Relaxed structures from a DFT study of pyrrolidine adsorbed on α-cristobalite SiO2(101) with 4.9 single silanols per nm²

They can include metastable forms and reference structures, such as a clean host or a free molecule. Learned potentials proposed many of the starting structures, and made any amorphous part.

A slab (C4H25NO64Si32), relaxed in r2SCAN+rVV10 with the first 40 atoms held:
126
Lattice="12.8567 0 0 -2.0524 12.6918 0 0 0 29" pbc="T T F"
H 7.08 2.814 5
H 3.353 5.987 5
H -0.375 9.16 5
H 8.755 12.333 5
H 1.73 0.184 5.474
H 10.859 3.357 5.474
H 7.132 6.53 5.474
H 3.405 9.703 5.474
O 5.86 1.102 6.332
O 2.133 4.275 6.332
O 11.262 7.448 6.332
O 7.535 10.621 6.332
Si 6.589 2.542 6.355
Si 2.862 5.715 6.355
Si -0.866 8.888 6.355
Si 8.264 12.061 6.355
Si 2.254 0.294 6.843
O 9.267 0.518 6.773
Si 11.383 3.467 6.843
O 5.539 3.691 6.773
Si 7.656 6.64 6.843
O 1.812 6.864 6.773
Si 3.929 9.813 6.843
O 10.941 10.037 6.773
O 0 2.816 6.898
O 9.129 5.989 6.898
O 5.402 9.162 6.898
O 1.675 12.335 6.898
Si 5.232 0.017 7.345
O 2.383 1.84 7.29
Si 1.505 3.19 7.345
O 11.512 5.013 7.29
Si 10.634 6.363 7.345
O 7.785 8.186 7.29
Si 6.907 9.536 7.345
O 4.058 11.358 7.29
O 7.806 2.577 7.414
O 4.078 5.75 7.414
O 0.351 8.923 7.414
O 9.48 12.096 7.414
Si 1.645 8.065 7.847
Si 9.105 1.718 7.858
O 10.408 2.673 7.863
Si 5.377 4.894 7.858
O 6.682 5.847 7.864
O 2.954 9.012 7.866
Si 10.783 11.239 7.851
O -0.775 12.197 7.863
O 5.255 0.656 8.823
O 1.53 3.828 8.825
O 10.655 7.002 8.824
O 6.94 10.152 8.834
O 1.381 7.495 9.334
O 8.919 1.154 9.363
O 5.183 4.361 9.372
O 10.621 10.662 9.352
O 0.051 2.165 10.226
O 9.211 5.323 10.238
O 1.768 11.656 10.234
Si 4.595 0.39 10.267
Si 0.85 3.574 10.26
Si 9.99 6.743 10.265
O 5.46 8.519 10.274
Si 6.267 9.927 10.28
O 3.565 1.593 10.6
O -0.165 4.782 10.596
O 8.965 7.945 10.606
O 5.27 11.153 10.588
Si 9.37 1.35 10.909
Si 5.637 4.551 10.918
Si 1.905 7.667 10.852
Si 11.09 10.884 10.887
O 3.373 7.018 10.973
O 10.851 0.752 11.163
O 7.115 3.953 11.151
O -0.298 10.28 11.172
O 9.475 2.916 11.3
O 2.064 9.223 11.263
O -1.671 12.451 11.261
O 5.745 0.406 11.396
Si 12.4 1.132 11.374
O 2.004 3.574 11.393
Si 8.665 4.308 11.387
O 5.732 6.106 11.364
O 11.15 6.769 11.39
Si 4.873 7.471 11.369
O 7.434 9.918 11.408
Si 1.263 10.624 11.385
Si 3.331 2.716 11.744
Si -0.394 5.898 11.748
Si 8.779 9.077 11.748
O 4.592 3.723 11.838
O 0.881 6.889 11.836
O 10.021 10.109 11.82
Si 5.009 12.228 11.79
O 8.334 0.552 11.857
O -0.217 1.821 12.836
O 8.878 5.024 12.839
O 1.538 11.297 12.844
O 4.972 8.134 12.851
H 4.628 9.031 12.95
H 2.464 11.295 13.136
H 0.696 1.79 13.156
O 2.98 1.992 13.162
H 9.787 5.04 13.167
O -0.743 5.168 13.162
H 8.476 7.441 13.24
O 8.612 8.395 13.215
O 4.691 11.464 13.162
H 3.373 1.127 13.323
H -0.409 4.273 13.29
H 8.227 11.511 13.516
H 5.526 11.034 13.746
H 6.942 9.639 13.964
N 6.625 10.479 14.447
C 7.754 11.436 14.495
H 7.339 12.417 14.738
H 9.518 10.369 15.183
C 8.686 10.93 15.609
H 5.796 9.224 15.932
C 6.396 10.131 15.863
H 9.103 11.759 16.18
H 5.836 10.951 16.319
H 8.143 8.972 16.403
C 7.797 10.004 16.476
H 7.803 10.279 17.531

A slab (C4H25NO64Si32), relaxed in r2SCAN+rVV10 with the first 40 atoms held:
126
Lattice="12.8567 0 0 -2.0524 12.6918 0 0 0 29" pbc="T T F"
H 7.08 2.814 5
H 3.353 5.987 5
H -0.375 9.16 5
H 8.755 12.333 5
H 1.73 0.184 5.474
H 10.859 3.357 5.474
H 7.132 6.53 5.474
H 3.405 9.703 5.474
O 5.86 1.102 6.332
O 2.133 4.275 6.332
O 11.262 7.448 6.332
O 7.535 10.621 6.332
Si 6.589 2.542 6.355
Si 2.862 5.715 6.355
Si -0.866 8.888 6.355
Si 8.264 12.061 6.355
Si 2.254 0.294 6.843
O 9.267 0.518 6.773
Si 11.383 3.467 6.843
O 5.539 3.691 6.773
Si 7.656 6.64 6.843
O 1.812 6.864 6.773
Si 3.929 9.813 6.843
O 10.941 10.037 6.773
O 0 2.816 6.898
O 9.129 5.989 6.898
O 5.402 9.162 6.898
O 1.675 12.335 6.898
Si 5.232 0.017 7.345
O 2.383 1.84 7.29
Si 1.505 3.19 7.345
O 11.512 5.013 7.29
Si 10.634 6.363 7.345
O 7.785 8.186 7.29
Si 6.907 9.536 7.345
O 4.058 11.358 7.29
O 7.806 2.577 7.414
O 4.078 5.75 7.414
O 0.351 8.923 7.414
O 9.48 12.096 7.414
Si 1.65 8.065 7.849
Si 9.104 1.718 7.855
O 10.407 2.673 7.864
Si 5.375 4.893 7.854
O 6.682 5.843 7.865
O 2.953 9.019 7.865
Si 10.781 11.24 7.853
O -0.774 12.195 7.862
O 5.265 0.658 8.825
O 1.541 3.835 8.821
O 10.63 6.983 8.837
O 6.945 10.173 8.821
O 1.437 7.493 9.346
O 8.91 1.141 9.352
O 5.152 4.342 9.357
O 10.61 10.679 9.359
O 0.048 2.177 10.203
Si 0.851 3.582 10.249
O 5.506 8.491 10.239
O 1.773 11.666 10.23
Si 4.601 0.397 10.265
O 9.187 5.362 10.326
Si 9.982 6.773 10.301
Si 6.277 9.915 10.261
O 3.574 1.596 10.604
O -0.157 4.796 10.578
O 8.997 8.003 10.644
O 5.243 11.121 10.564
Si 9.372 1.349 10.892
Si 5.631 4.533 10.893
Si 1.938 7.685 10.872
Si 11.084 10.906 10.892
O 10.853 0.755 11.135
O 7.094 3.89 11.093
O 3.407 7.061 11.081
O -0.303 10.296 11.154
O 9.469 2.914 11.271
O 5.75 6.083 11.328
O 2.057 9.246 11.273
O -1.659 12.477 11.261
O 5.752 0.405 11.402
Si 12.395 1.149 11.357
O 2 3.572 11.389
Si 8.624 4.287 11.407
O 11.168 6.774 11.404
Si 4.943 7.491 11.392
O 7.433 9.965 11.387
Si 1.251 10.64 11.377
Si 3.328 2.719 11.744
Si -0.373 5.901 11.745
Si 5.022 12.219 11.734
O 8.335 0.536 11.835
O 4.582 3.735 11.842
O 0.899 6.902 11.839
Si 8.771 9.14 11.787
O 10.036 10.142 11.848
O -0.239 1.872 12.807
O 5.157 8.253 12.794
O 1.507 11.328 12.838
O 8.713 4.892 12.908
H 2.43 11.316 13.132
O 4.692 11.436 13.127
H 0.664 1.829 13.151
O 2.992 1.99 13.165
H -0.502 4.197 13.187
O -0.638 5.152 13.164
H 9.565 5.206 13.225
H 5.001 10.519 13.169
H 3.314 1.088 13.277
H 2.656 5.465 13.344
O 8.592 8.493 13.259
H 7.725 8.109 13.425
H 4.761 7.853 13.696
H 2.437 8.097 13.984
H 4.966 5.498 14.066
C 2.803 5.351 14.422
H 2.603 4.312 14.682
C 4.215 5.778 14.807
H 0.911 6.403 14.788
N 4.138 7.268 14.919
C 2.697 7.657 14.952
C 1.93 6.359 15.168
H 2.525 8.412 15.719
H 4.504 5.343 15.767
H 4.606 7.579 15.76
H 1.893 6.111 16.233

A slab (C4H25NO64Si32), relaxed in r2SCAN+rVV10 with the first 40 atoms held:
126
Lattice="12.8567 0 0 -2.0524 12.6918 0 0 0 29" pbc="T T F"
H 7.08 2.814 5
H 3.353 5.987 5
H -0.375 9.16 5
H 8.755 12.333 5
H 1.73 0.184 5.474
H 10.859 3.357 5.474
H 7.132 6.53 5.474
H 3.405 9.703 5.474
O 5.86 1.102 6.332
O 2.133 4.275 6.332
O 11.262 7.448 6.332
O 7.535 10.621 6.332
Si 6.589 2.542 6.355
Si 2.862 5.715 6.355
Si -0.866 8.888 6.355
Si 8.264 12.061 6.355
Si 2.254 0.294 6.843
O 9.267 0.518 6.773
Si 11.383 3.467 6.843
O 5.539 3.691 6.773
Si 7.656 6.64 6.843
O 1.812 6.864 6.773
Si 3.929 9.813 6.843
O 10.941 10.037 6.773
O 0 2.816 6.898
O 9.129 5.989 6.898
O 5.402 9.162 6.898
O 1.675 12.335 6.898
Si 5.232 0.017 7.345
O 2.383 1.84 7.29
Si 1.505 3.19 7.345
O 11.512 5.013 7.29
Si 10.634 6.363 7.345
O 7.785 8.186 7.29
Si 6.907 9.536 7.345
O 4.058 11.358 7.29
O 7.806 2.577 7.414
O 4.078 5.75 7.414
O 0.351 8.923 7.414
O 9.48 12.096 7.414
Si 10.774 11.238 7.847
Si 9.109 1.72 7.851
O 10.407 2.679 7.863
Si 5.377 4.891 7.858
O 6.68 5.847 7.863
Si 1.65 8.067 7.858
O 2.955 9.019 7.863
O -0.774 12.186 7.866
O 5.267 0.634 8.833
O 1.528 3.828 8.824
O 10.658 7 8.825
O 6.926 10.175 8.825
O 10.511 10.667 9.334
O 8.946 1.143 9.352
O 5.192 4.327 9.362
O 1.456 7.535 9.373
O 0.087 2.14 10.233
O 9.176 5.341 10.228
O 5.483 8.497 10.241
Si 4.59 0.409 10.278
Si 0.866 3.564 10.267
Si 9.978 6.748 10.26
Si 6.261 9.918 10.266
O 1.731 11.693 10.271
O 3.593 1.637 10.582
O -0.161 4.769 10.599
O 8.964 7.957 10.595
O 5.237 11.12 10.608
Si 9.413 1.367 10.887
Si 5.64 4.523 10.909
Si 1.908 7.727 10.919
Si 11.034 10.841 10.852
O -0.355 10.193 10.976
O 10.88 0.762 11.174
O 7.12 3.925 11.165
O 3.386 7.127 11.152
O 9.51 2.934 11.259
O 5.746 6.089 11.3
O -1.665 12.399 11.26
O 5.756 0.4 11.407
Si 12.441 1.106 11.385
O 2.013 3.575 11.399
Si 8.67 4.306 11.375
O 11.131 6.747 11.394
Si 4.936 7.481 11.389
O 2.004 9.281 11.364
O 7.422 9.944 11.39
Si 1.146 10.648 11.369
Si -0.397 5.891 11.743
Si 8.736 9.073 11.748
Si 5.049 12.254 11.748
O 8.342 0.595 11.82
Si 3.332 2.706 11.788
O 0.863 6.9 11.838
O 10.01 10.065 11.837
O 4.602 3.725 11.855
O -0.14 1.779 12.844
O 8.91 4.992 12.838
O 5.149 8.195 12.841
O 1.248 11.314 12.849
H 0.916 12.216 12.945
H 0.786 1.773 13.136
O 3.022 1.936 13.158
H 9.824 4.963 13.156
O -0.747 5.165 13.161
H 6.059 8.216 13.168
O 8.386 8.343 13.162
H 4.734 10.624 13.245
O 4.884 11.576 13.217
H -0.354 4.3 13.321
H 8.722 7.449 13.292
H 6.536 2.046 13.469
H 3.867 1.52 13.748
H 5.298 0.151 13.976
N 4.973 0.997 14.445
C 6.085 1.974 14.458
H 5.656 2.95 14.699
H 7.856 0.911 15.121
C 7.045 1.495 15.557
C 4.765 0.679 15.871
H 2.139 12.45 15.969
H 7.491 2.337 16.086
H 4.185 1.495 16.31
C 6.174 0.607 16.48
H 4.483 12.27 16.466
H 6.182 0.944 17.516

A slab (C4H25NO64Si32), relaxed in r2SCAN+rVV10 with the first 40 atoms held:
126
Lattice="12.8567 0 0 -2.0524 12.6918 0 0 0 29" pbc="T T F"
H 7.08 2.814 5
H 3.353 5.987 5
H -0.375 9.16 5
H 8.755 12.333 5
H 1.73 0.184 5.474
H 10.859 3.357 5.474
H 7.132 6.53 5.474
H 3.405 9.703 5.474
O 5.86 1.102 6.332
O 2.133 4.275 6.332
O 11.262 7.448 6.332
O 7.535 10.621 6.332
Si 6.589 2.542 6.355
Si 2.862 5.715 6.355
Si -0.866 8.888 6.355
Si 8.264 12.061 6.355
Si 2.254 0.294 6.843
O 9.267 0.518 6.773
Si 11.383 3.467 6.843
O 5.539 3.691 6.773
Si 7.656 6.64 6.843
O 1.812 6.864 6.773
Si 3.929 9.813 6.843
O 10.941 10.037 6.773
O 0 2.816 6.898
O 9.129 5.989 6.898
O 5.402 9.162 6.898
O 1.675 12.335 6.898
Si 5.232 0.017 7.345
O 2.383 1.84 7.29
Si 1.505 3.19 7.345
O 11.512 5.013 7.29
Si 10.634 6.363 7.345
O 7.785 8.186 7.29
Si 6.907 9.536 7.345
O 4.058 11.358 7.29
O 7.806 2.577 7.414
O 4.078 5.75 7.414
O 0.351 8.923 7.414
O 9.48 12.096 7.414
Si 9.104 1.72 7.849
O 10.409 2.672 7.865
Si 5.379 4.893 7.853
O 6.681 5.849 7.863
Si 1.65 8.064 7.855
O 2.953 9.019 7.864
Si 10.776 11.238 7.853
O -0.773 12.188 7.866
O 5.234 0.629 8.842
O 1.542 3.824 8.823
O 10.678 7.008 8.821
O 6.942 10.177 8.824
O 8.881 1.152 9.343
O 10.55 10.673 9.35
O 5.206 4.333 9.359
O 1.454 7.492 9.354
O 9.24 5.314 10.211
O 5.455 8.519 10.209
Si 4.59 0.417 10.307
O 0.114 2.148 10.258
Si 0.886 3.571 10.27
Si 10.009 6.738 10.256
Si 6.259 9.924 10.256
O 1.729 11.704 10.328
O 3.608 1.65 10.649
O -0.148 4.775 10.58
O 8.973 7.933 10.585
O 5.255 11.137 10.597
Si 9.397 1.343 10.864
Si 5.689 4.555 10.89
Si 1.921 7.698 10.893
Si 11.033 10.859 10.883
O 10.866 0.707 11.037
O 7.162 3.948 11.138
O 3.4 7.098 11.13
O -0.361 10.215 11.079
O 9.528 2.904 11.268
O 5.798 6.125 11.264
O 2.021 9.261 11.281
O -1.704 12.41 11.311
O 5.767 0.403 11.42
Si 12.396 1.125 11.38
O 2.045 3.616 11.392
Si 8.716 4.294 11.364
O 11.157 6.755 11.396
Si 4.943 7.489 11.358
O 7.41 9.908 11.396
Si 1.164 10.627 11.405
Si -0.378 5.881 11.74
Si 8.734 9.044 11.736
O 8.36 0.57 11.836
Si 3.381 2.787 11.791
O 0.883 6.89 11.839
O 9.989 10.061 11.84
Si 5.048 12.246 11.763
O 4.649 3.786 11.851
O -0.267 1.84 12.814
O 8.962 5.002 12.816
O 5.156 8.207 12.811
O 1.22 11.236 12.907
H 9.877 4.973 13.132
O -0.719 5.119 13.141
H -0.396 4.211 13.221
H 8.704 7.381 13.234
H 6.055 8.16 13.164
O 8.414 8.298 13.151
H 4.9 10.55 13.207
O 4.833 11.512 13.197
H 2.046 11.617 13.22
O 3.196 2.137 13.262
H 8.609 11.992 13.336
H 2.316 1.786 13.438
H 12.259 1.291 13.641
H -1.537 11.83 14.062
C 8.514 12.28 14.387
H 9.687 0.224 14.482
H 10.24 9.875 14.672
N 11.79 0.329 14.769
H 7.902 10.238 14.895
C 10.762 11.967 14.992
C 8.513 11.05 15.287
C 10.004 10.673 15.376
H 11.61 0.801 15.65
H -1.388 12.302 15.751
H 8.121 11.319 16.273
H 10.275 10.323 16.372
